Relaxed structures from a DFT study of a regular O atom near the interface of amorphous Al2O3 on amorphous InGa3Zn2O8

They can include metastable forms and reference structures, such as a clean host or a free molecule. Learned potentials proposed many of the starting structures, and made any amorphous part.

A reaction's end (Al52Ga30HIn10O158Zn20, charge +1), relaxed in HSE06:
271
Lattice="11 0 0 0 11 0 0 0 25.3497" pbc="T T T"
O 7.893 9.373 0.218
Ga 8.341 3.954 0.27
O 0.337 9.971 0.338
Al 0.839 0.739 0.352
In 2.584 3.89 0.471
Zn 7.545 0.318 0.696
Zn 3.758 0.584 0.714
O 5.601 7.21 0.721
Ga 5.552 5.249 0.952
Ga 3.497 7.346 0.978
Ga 9.592 9.093 0.971
O 3.7 5.474 1.131
O 1.52 7.659 1.142
O 5.761 3.16 1.193
O 8.965 5.498 1.169
In 10.992 6.141 1.208
O 2.941 2.209 1.629
O 8.886 2.856 1.657
Zn 10.817 2.835 1.796
O 3.237 10.081 1.776
Zn 1.438 9.468 2.022
O 0.506 1.014 2.095
O 9.028 10.567 2.145
O 6.268 0.331 2.171
O 0.755 4.44 2.327
O 9.905 7.786 2.329
Ga 6.023 2.078 2.612
O 5.996 5.506 2.783
Zn 8.318 6.414 2.79
O 3.933 7.799 2.766
O 7.254 8.005 3.064
Ga 10.27 0.31 3.324
Zn 8.597 3.674 3.344
Ga 5.626 7.285 3.34
Ga 2.772 1.96 3.434
Ga 3.857 9.85 3.485
In 7.294 10.007 3.463
O 0.378 9.754 3.669
O 4.617 2.517 3.829
Zn 4.78 4.551 3.905
O 0.955 6.7 3.87
O 7.232 2.405 3.965
Ga 10.685 8.007 4.01
Ga 1.264 4.791 4.075
O 2.893 0.327 4.175
O 9.967 1.865 4.344
O 8.659 5.249 4.339
Zn 2.805 7.106 4.317
O 5.442 9.712 4.378
O 1.759 2.942 4.557
O 3.106 5.193 4.657
O 8.697 10.666 4.901
O 2.983 8.88 5.031
O 5.169 7.186 5.16
Zn 1.64 10.3 5.168
Ga 8.279 1.506 5.251
Ga 5.467 2.408 5.536
O 5.889 4.222 5.614
O 9.978 7.964 5.661
O 0.517 4.685 5.815
Zn 10.642 2.935 5.927
Ga 4.646 8.814 5.983
O 6.621 1.085 6.089
In 7.769 4.982 6.247
Zn 4.782 5.817 6.411
O 8.696 2.851 6.537
In 2.429 3.828 6.508
Zn 10.739 6.3 6.633
O 4.037 2.417 6.716
In 9.107 9.553 6.713
O 0.557 10.273 6.705
O 4.535 10.415 6.976
O 7.082 9.148 7.197
Ga 6.298 10.791 7.416
O 0.938 2.467 7.456
O 9.183 5.676 7.498
O 1.32 7.058 7.474
O 3.595 5.069 7.724
O 6.292 5.982 7.65
Zn 1.458 0.588 7.788
O 4.223 8.025 7.784
Ga 0.842 8.739 7.806
O 8.833 0.239 8.091
Ga 4.425 1.914 8.43
In 8.029 2.216 8.525
O 10.101 8.835 8.484
O 6.115 1.18 8.686
Zn 2.864 6.676 8.697
Ga 3.853 9.771 8.651
In 6.171 7.805 8.773
O 3.141 0.721 8.865
O 2.033 9.515 8.914
Ga 5.451 4.817 8.964
O 7.122 3.992 9.114
Ga 0.37 2.742 9.232
Zn 8.777 5.122 9.278
O 9.652 3.212 9.552
O 4.475 3.292 9.634
O 5.503 9.719 9.575
O 0.255 0.866 9.695
O 1.597 3.967 9.847
Ga 9.587 10.944 9.797
Ga 9.484 7.914 9.941
O 4.858 6.291 9.958
O 7.769 7.311 9.971
Zn 1.94 0.048 10.364
O 10.052 6.244 10.396
Zn 6.294 0.251 10.558
O 8.215 1.024 10.564
O 2.102 6.915 10.625
Ga 3.077 3.357 10.817
O 9.778 9.485 10.996
In 0.729 5.412 11.2
O 3.013 9.793 11.32
O 2.44 1.759 11.492
In 9.156 2.61 11.687
Zn 7.84 6.316 11.75
Ga 4.441 6.366 11.759
Ga 2.204 8.286 11.886
O 3.569 4.666 12.03
O 5.33 1.035 12.053
O 10.985 3.559 12.058
O 8.19 4.457 12.144
O 6.076 6.919 12.408
Zn 3.697 0.154 12.512
O 10.302 1.082 12.817
Ga 1.079 1.558 12.782
Ga 9.86 9.109 12.851
O 3.494 7.461 12.969
O 8.507 7.847 12.967
O 0.639 8.339 12.986
O 0.672 5.661 13.301
Ga 6.199 1.872 13.398
O 1.988 0.072 13.475
Ga 6.748 8.249 13.535
O 8.04 2.119 13.611
O 5.996 3.674 13.7
Al 0.143 4.077 13.815
Zn 4.12 4.15 13.765
Al 7.832 4.094 13.833
O 6.571 10.041 13.77
O 1.362 2.813 14.037
Al 0.732 7.082 14.277
O 9.719 10.038 14.433
Ga 9.461 0.957 14.571
O 9.545 4.042 14.592
O 7.513 5.61 14.797
Al 3.762 7.503 14.8
O 4.221 5.715 15.018
O 5.532 1.368 15.101
O 5.786 7.621 15.087
O 3.413 9.309 15.065
Al 2.052 10.487 15.102
O 2.118 6.823 15.278
O 10.361 7.302 15.325
Al 6.498 10.855 15.299
O 3.32 3.449 15.5
Al 5.894 5.801 15.621
Al 8.8 6.511 15.706
Al 1.507 2.528 15.806
O 8.083 0.404 15.89
O 10.571 1.924 15.887
O 0.849 4.309 15.902
Al 2.556 5.143 15.862
Al 9.985 9.013 15.935
O 2.326 0.965 16.016
O 0.733 9.664 15.983
Al 4.837 2.723 16.133
O 8.296 8.226 16.063
Al 9.887 3.602 16.37
O 5.867 4.143 16.486
O 5.785 9.819 16.508
Al 6.633 8.226 16.714
Al 4.121 9.364 16.701
O 9.07 5.221 16.93
O 8.182 2.914 16.953
O 4.116 7.66 17.016
O 6.75 6.389 17.17
Al 8.056 1.25 17.443
Al 7.393 4.459 17.352
O 4.389 1.96 17.615
O 2.656 5.31 17.612
O 2.987 10.218 17.618
O 1.637 2.58 17.748
Al 1.237 9.655 17.698
Al 2.77 1.046 17.868
O 10.255 9.146 18.007
Al 2.934 6.99 18.128
O 10.435 3.509 18.196
O 1.487 7.998 18.182
O 6.631 0.66 18.309
Al 1.265 4.347 18.327
O 9.453 0.837 18.446
O 6.938 8.566 18.44
O 1.002 0.221 18.526
Al 0.024 1.815 18.482
O 0.234 5.783 18.597
Al 9.568 5.11 18.918
Al 7.346 6.865 18.907
Al 10.844 7.5 18.869
O 7.631 4.828 19.077
O 9.098 6.921 19.063
Al 5.209 1.603 19.152
Al 6.474 10.102 19.331
Al 9.531 10.259 19.271
O 3.481 0.979 19.63
O 4.84 9.386 19.669
O 3.499 6.819 19.777
O 6.002 2.997 20.056
O 1.922 4.219 20.08
O 6.039 6.469 20.054
O 0.561 1.869 20.201
O 8.049 10.089 20.201
Al 1.104 0.154 20.417
Al 6.267 4.756 20.518
O 5.787 0.535 20.587
O 9.923 4.794 20.649
O 0.282 7.65 20.599
Al 4.987 7.843 20.626
O 2.245 9.776 20.591
Al 3.905 10.547 20.643
O 10.569 10.288 20.656
Al 2.984 5.479 20.791
Al 1.293 3.022 21.248
Al 6.589 1.94 21.387
O 4.422 4.632 21.402
Al 0.034 6.051 21.393
Al 1.867 8.165 21.483
O 6.32 8.556 21.637
O 8.259 2.387 21.913
O 1.781 6.213 21.859
O 3.673 8.137 21.894
Al 7.681 9.541 21.853
O 7.33 4.904 22.017
Al 9.093 4.228 22.165
O 1.074 0.369 22.267
O 2.699 2.483 22.281
O 0.157 3.563 22.445
Al 10.707 10.037 22.42
O 3.992 10.952 22.46
Al 4.174 3.412 22.659
O 9.905 6.078 22.741
O 9.184 8.999 22.651
O 7.143 0.03 22.832
O 5.68 2.48 22.814
Al 2.548 0.828 23.036
O 0.919 8.8 23.005
H 10.585 1.107 23.176
Al 8.307 1.347 23.336
O 9.871 0.48 23.391
Al 6.685 5.755 23.44
O 5.111 6.377 23.466
Al 4.317 7.891 23.483
Al 5.446 10.781 23.493
Al 9.332 7.471 23.571
O 9.25 3.853 24.012
Al 0.01 3.734 24.148
O 7.676 7.101 24.071
O 5.456 9.14 24.154
O 4.099 3.472 24.422
O 2.98 8.041 24.635
O 2.288 0.579 24.73
O 7.575 1.888 24.836
Al 5.756 2.6 24.756
Al 1.156 8.427 24.767
O 5.221 0.849 24.873
O 6.68 4.588 24.851
O 0.951 4.928 25.013
O 10.371 7.766 24.99
Al 6.663 8.201 25.067
O 0.309 2.332 25.171
